Relaxed structures: F-43m InAs(110) on R-3m CuGaO2(01-12)

2 cells of InAs(110) on 3 of CuGaO2(01-12), with [001] along [01-1-1]; the film is strained by +3.1% and −1.8% in the plane and +0.1% along its normal. The learned potential PET-MAD placed the film on the substrate, for up to three pairs of terminations. DFT then relaxed up to 6 Å on each side of the interface, with the rest of the substrate held and the rest of the film rigid, and the same atoms of each slab alone.

The interface (22 As, 27 Cu, 27 Ga, 22 In and 54 O atoms), relaxed in r2SCAN+rVV10:
152
Lattice="0 5.9763 0 -8.8799 0 0 0 0 57.6" pbc="T T F"
O -5.921 1.851 6.719
O -2.961 1.851 6.719
O -0.001 1.851 6.719
Cu -8.879 0.082 7.289
Cu -5.919 0.082 7.289
Cu -2.959 0.082 7.289
Ga -7.401 2.864 7.306
Ga -4.441 2.864 7.306
Ga -1.481 2.864 7.306
O -5.919 4.229 7.673
O -2.959 4.229 7.673
O 0.001 4.229 7.673
O -7.399 2.615 9.223
O -4.439 2.615 9.223
O -1.479 2.615 9.223
Cu -7.397 0.838 9.724
Cu -4.437 0.838 9.724
Cu -1.477 0.838 9.724
Ga -5.92 3.848 9.657
Ga -2.96 3.848 9.657
Ga 0 3.848 9.657
O -7.399 5.037 10.197
O -4.439 5.037 10.197
O -1.479 5.037 10.197
O -5.92 3.352 11.596
O -2.96 3.352 11.596
O 0 3.352 11.596
Cu -5.92 1.578 12.125
Cu -2.96 1.578 12.125
Cu 0 1.578 12.125
Ga -7.4 4.566 12.125
Ga -4.44 4.566 12.125
Ga -1.48 4.566 12.125
O -5.92 5.78 12.655
O -2.96 5.78 12.655
O 0 5.78 12.655
O -7.4 4.085 14.052
O -4.44 4.085 14.052
O -1.48 4.085 14.052
Cu -7.4 2.311 14.582
Cu -4.44 2.311 14.582
Cu -1.48 2.311 14.582
Ga -5.92 5.299 14.582
Ga -2.96 5.299 14.582
Ga 0 5.299 14.582
O -7.4 0.537 15.111
O -4.44 0.537 15.111
O -1.48 0.537 15.111
O -5.92 4.818 16.509
O -2.96 4.818 16.509
O 0 4.818 16.509
Ga -7.4 0.056 17.038
Ga -4.44 0.056 17.038
Ga -1.48 0.056 17.038
Cu -5.92 3.044 17.038
Cu -2.96 3.044 17.038
Cu 0 3.044 17.038
O -5.92 1.27 17.567
O -2.96 1.27 17.567
O 0 1.27 17.567
O -7.4 5.551 18.965
O -4.44 5.551 18.965
O -1.48 5.551 18.965
Ga -5.92 0.789 19.494
Ga -2.96 0.789 19.494
Ga 0 0.789 19.494
Cu -7.4 3.777 19.494
Cu -4.44 3.777 19.494
Cu -1.48 3.777 19.494
O -7.4 2.003 20.024
O -4.44 2.003 20.024
O -1.48 2.003 20.024
O -5.92 0.308 21.421
O -2.96 0.308 21.421
O 0 0.308 21.421
Ga -7.4 1.522 21.951
Ga -4.44 1.522 21.951
Ga -1.48 1.522 21.951
Cu -5.92 4.51 21.951
Cu -2.96 4.51 21.951
Cu 0 4.51 21.951
O -5.934 2.739 22.462
O -2.946 2.739 22.462
O 0 2.741 22.493
O -4.44 1.064 23.838
O -7.411 1.037 23.877
O -1.469 1.037 23.877
Cu -4.44 5.274 24.329
Ga -5.941 2.268 24.382
Ga -2.94 2.268 24.382
Ga 0 2.281 24.45
Cu -7.404 5.239 24.428
Cu -1.477 5.239 24.428
O -4.441 3.506 24.814
O -7.403 3.469 24.985
O -1.477 3.469 24.984
O -5.849 1.758 26.253
O -3.032 1.757 26.252
O -0.002 1.737 26.358
Cu -0.001 5.843 26.624
Ga -4.44 3.115 26.697
Cu -5.859 5.897 26.695
Cu -3.022 5.896 26.696
Ga -7.357 2.933 27
Ga -1.526 2.934 26.999
O -5.874 4.149 27.381
O -3.008 4.149 27.382
O -0.002 4.136 27.503
As -6.824 1.31 29.073
As -2.066 1.31 29.073
In -4.445 5.918 29.14
In -0.005 5.615 29.315
As -4.448 4.211 31.181
In -6.658 2.696 31.291
In -2.238 2.695 31.29
As -0.008 4.117 31.414
In -4.449 5.673 33.409
As -6.639 1.2 33.457
As -2.258 1.201 33.457
In -0.009 5.763 33.471
In -6.668 2.732 35.597
In -2.228 2.732 35.597
As -4.448 4.197 35.597
As -0.008 4.197 35.597
As -6.668 1.209 37.751
As -2.228 1.209 37.751
In -4.448 5.72 37.752
In -0.008 5.72 37.752
In -6.668 2.732 39.906
In -2.228 2.732 39.906
As -4.448 4.197 39.906
As -0.008 4.197 39.906
As -6.668 1.209 42.06
As -2.228 1.209 42.06
In -4.448 5.72 42.06
In -0.008 5.72 42.06
In -6.668 2.732 44.214
In -2.228 2.732 44.214
As -4.448 4.197 44.214
As -0.008 4.197 44.214
In -4.446 5.739 46.335
In -0.006 5.739 46.335
As -6.665 1.237 46.388
As -2.225 1.237 46.388
As -4.441 4.184 48.49
As -0.001 4.184 48.49
In -6.66 2.722 48.6
In -2.22 2.722 48.6
In -4.447 0.174 50.203
In -0.007 0.174 50.203
As -6.664 1.419 50.915
As -2.224 1.419 50.915

The strained slab of F-43m InAs(110) alone (22 As and 22 In atoms), relaxed in r2SCAN+rVV10:
44
Lattice="0 5.9763 0 -8.8799 0 0 0 0 35.84" pbc="T T F"
As -6.671 1.404 6.901
As -2.231 1.404 6.901
In -4.452 0.17 7.619
In -0.012 0.17 7.619
In -6.67 2.704 9.215
In -2.23 2.704 9.215
As -4.45 4.174 9.332
As -0.01 4.174 9.332
As -6.673 1.224 11.435
As -2.233 1.224 11.435
In -4.453 5.726 11.486
In -0.013 5.726 11.486
In -6.676 2.719 13.612
In -2.236 2.719 13.612
As -4.456 4.184 13.611
As -0.016 4.184 13.611
As -6.676 1.196 15.766
As -2.236 1.196 15.766
In -4.456 5.707 15.766
In -0.016 5.707 15.766
In -6.676 2.719 17.92
In -2.236 2.719 17.92
As -4.456 4.184 17.92
As -0.016 4.184 17.92
As -6.676 1.196 20.074
As -2.236 1.196 20.074
In -4.456 5.707 20.074
In -0.016 5.707 20.074
In -6.676 2.719 22.228
In -2.236 2.719 22.228
As -4.456 4.184 22.228
As -0.016 4.184 22.228
In -4.454 5.726 24.349
In -0.014 5.726 24.349
As -6.673 1.224 24.402
As -2.233 1.224 24.402
As -4.449 4.171 26.505
As -0.009 4.171 26.505
In -6.668 2.709 26.614
In -2.228 2.709 26.614
In -4.455 0.161 28.217
In -0.015 0.161 28.217
As -6.672 1.406 28.929
As -2.232 1.406 28.929
